Relaxed surfaces of Hf4CoPd11 (C2/m)

Miller indices refer to the conventional cell with roughly a = 9.7 Å, b = 5.6 Å, c = 9.2 Å, beta = 90.1°. A slab's termination, or an adsorbate's site, needn't be the most stable one. Unless it was free, the lattice is the bulk crystal's, which may come from another functional.

A (001) slab (2 Co, 8 Hf and 22 Pd atoms, net moment 2.2 μB), relaxed in r2SCAN with the first 16 atoms held:
32
Lattice="5.5902 0 0 -2.7951 4.8597 0 0 0 31.0713" pbc="T T F"
Hf 0 0 12.09
Co 2.795 0 12.09
Pd -1.398 2.43 12.09
Pd 1.398 2.43 12.09
Pd 1.433 0.824 14.355
Pd 4.157 0.824 14.355
Pd 2.795 3.23 14.391
Hf 0 3.273 14.353
Hf 0 0.006 16.68
Pd 2.795 0.006 16.68
Pd -1.398 2.435 16.68
Pd 1.398 2.435 16.68
Pd 0 1.64 18.968
Hf 2.795 1.597 19.007
Pd -1.362 4.047 19.005
Pd 1.362 4.047 19.005
Pd 2.795 0.063 7.48
Pd -1.414 2.473 7.479
Pd 1.414 2.473 7.479
Hf 0 0.038 7.674
Hf 2.795 1.645 9.655
Pd 0 1.662 9.814
Pd -1.36 4.073 9.851
Pd 1.36 4.073 9.851
Pd 1.403 2.431 21.248
Pd 4.187 2.431 21.248
Co 2.795 0.005 21.307
Hf -2.795 4.859 21.307
Hf 0 3.311 23.384
Pd 1.404 0.809 23.5
Pd 4.186 0.809 23.5
Pd 2.795 3.275 23.536

A (110) slab (3 Co, 12 Hf and 33 Pd atoms, net moment 3.8 μB), relaxed in r2SCAN with the first 16 atoms held:
48
Lattice="5.6062 0 0 0.0096 9.1799 0 0 0 28.7399" pbc="T T F"
Hf 2.837 2.264 12.346
Pd 5.606 2.266 12.367
Pd 1.41 0.001 13.138
Co 4.213 0.001 13.138
Pd 1.414 4.591 13.138
Pd 4.217 4.591 13.138
Pd 2.829 6.917 13.909
Hf 5.597 6.919 13.93
Pd 1.407 2.304 14.747
Pd 4.248 2.267 14.728
Pd 0.016 0.003 15.561
Hf 2.819 0.003 15.561
Pd 0.021 4.593 15.561
Hf 2.824 4.593 15.561
Pd 1.4 6.918 16.394
Pd 4.241 6.882 16.375
Pd 2.748 2.232 7.628
Hf 0.014 2.309 7.686
Pd 1.423 4.612 8.284
Pd 4.247 4.621 8.268
Pd 4.267 9.171 8.273
Co 1.434 0.029 8.36
Pd 0.114 6.955 8.914
Hf 2.875 6.868 9.105
Pd 1.405 2.289 9.945
Pd 4.2 2.304 9.931
Hf 0.014 4.644 10.614
Pd 2.823 4.607 10.72
Pd 2.795 9.164 10.711
Hf 5.584 9.155 10.676
Pd 1.434 6.88 11.51
Pd 4.191 6.918 11.539
Pd 2.811 2.258 17.211
Hf 0.032 2.269 17.292
Pd 1.433 4.581 17.972
Pd 4.225 4.577 17.979
Co 1.446 9.173 18.004
Pd 4.233 9.171 17.968
Pd 0.044 6.901 18.714
Hf 2.82 6.874 18.907
Pd 1.443 2.242 19.62
Pd 4.224 2.285 19.659
Hf 0.03 4.635 20.281
Hf 0.047 9.113 20.255
Pd 2.818 4.588 20.436
Pd 2.818 9.142 20.396
Pd 1.434 6.868 21.228
Pd 4.229 6.863 21.218

A (100) slab (3 Co, 12 Hf and 33 Pd atoms, net moment 4.4 μB), relaxed in r2SCAN with the first 16 atoms held:
48
Lattice="5.5902 0 0 0 9.1799 0 0 0 28.8111" pbc="T T F"
Pd 0 2.299 12.403
Hf 2.795 2.261 12.36
Pd 1.398 4.587 13.2
Pd 4.193 4.587 13.2
Pd 1.398 9.177 13.2
Pd 4.193 9.177 13.2
Hf 0 6.913 14.041
Pd 2.795 6.875 13.998
Pd 1.362 2.26 14.809
Pd 4.228 2.26 14.809
Pd 0 4.584 15.63
Hf 2.795 4.584 15.63
Co 0 9.174 15.63
Hf 2.795 9.174 15.63
Pd 1.362 6.908 16.451
Pd 4.228 6.908 16.451
Pd 2.795 2.214 7.65
Hf 0 2.226 7.738
Pd 1.385 4.529 8.327
Pd 4.205 4.529 8.327
Pd 1.403 9.096 8.388
Pd 4.187 9.096 8.388
Pd 0 6.821 9.003
Hf 2.795 6.825 9.157
Pd 1.421 2.235 9.997
Pd 4.169 2.235 9.997
Hf 0 4.607 10.682
Hf 0 9.117 10.707
Pd 2.795 4.582 10.775
Co 2.795 9.143 10.769
Pd 1.439 6.901 11.569
Pd 4.151 6.901 11.569
Pd 2.795 2.301 17.276
Hf 0 2.287 17.351
Pd 1.401 0 18.032
Pd 4.189 0 18.032
Pd 1.4 4.595 18.062
Pd 4.19 4.595 18.062
Pd 0 6.89 18.817
Hf 2.795 6.883 18.996
Pd 1.422 2.299 19.75
Pd 4.168 2.299 19.75
Hf 0 0.001 20.345
Co 2.795 0.037 20.398
Hf 0 4.685 20.388
Pd 2.795 4.637 20.541
Pd 1.43 7.025 21.295
Pd 4.16 7.025 21.295

A (201) slab (3 Co, 12 Hf and 33 Pd atoms, net moment 3.7 μB), relaxed in r2SCAN with the first 16 atoms held:
48
Lattice="5.5902 0 0 -2.7951 10.3817 0 0 0 26.4708" pbc="T T F"
Pd 1.362 4.224 11.797
Pd 4.228 4.224 11.797
Pd 0 1.786 12.159
Hf 2.795 1.786 12.159
Pd -1.398 6.977 12.159
Pd 1.398 6.977 12.159
Pd -1.433 9.73 12.521
Pd 1.433 9.73 12.521
Pd 0 5.316 13.942
Hf 2.795 5.37 13.962
Pd 1.398 2.921 14.308
Pd 4.193 2.921 14.308
Hf 0 8.112 14.308
Co 2.795 8.112 14.308
Hf 0 0.473 14.654
Pd 2.795 0.526 14.674
Pd 1.395 1.849 7.574
Pd 4.195 1.849 7.574
Pd 0 9.846 7.87
Pd 1.367 4.73 7.971
Pd 4.223 4.73 7.971
Hf 2.795 9.885 8.021
Pd -1.367 7.463 8.228
Pd 1.365 7.463 8.229
Pd 2.795 3.026 9.644
Hf 0 3.065 9.562
Pd 1.405 0.635 10.044
Pd 4.185 0.635 10.044
Co -0.001 5.836 9.977
Hf 2.794 5.82 9.99
Hf 0 8.582 10.273
Pd 2.795 8.639 10.41
Pd -1.427 6.505 16.104
Pd 1.427 6.504 16.105
Hf 0 4.119 16.545
Pd 2.795 4.056 16.466
Pd -1.402 9.238 16.471
Pd 1.402 9.238 16.471
Pd 1.419 1.621 16.819
Pd 4.171 1.621 16.819
Hf 0 7.628 18.239
Pd 2.795 7.616 18.232
Co 2.795 0.02 18.484
Hf 2.795 10.375 18.525
Pd -1.385 5.195 18.652
Pd 1.385 5.195 18.653
Hf 2.795 2.768 18.826
Pd 0 2.798 18.954
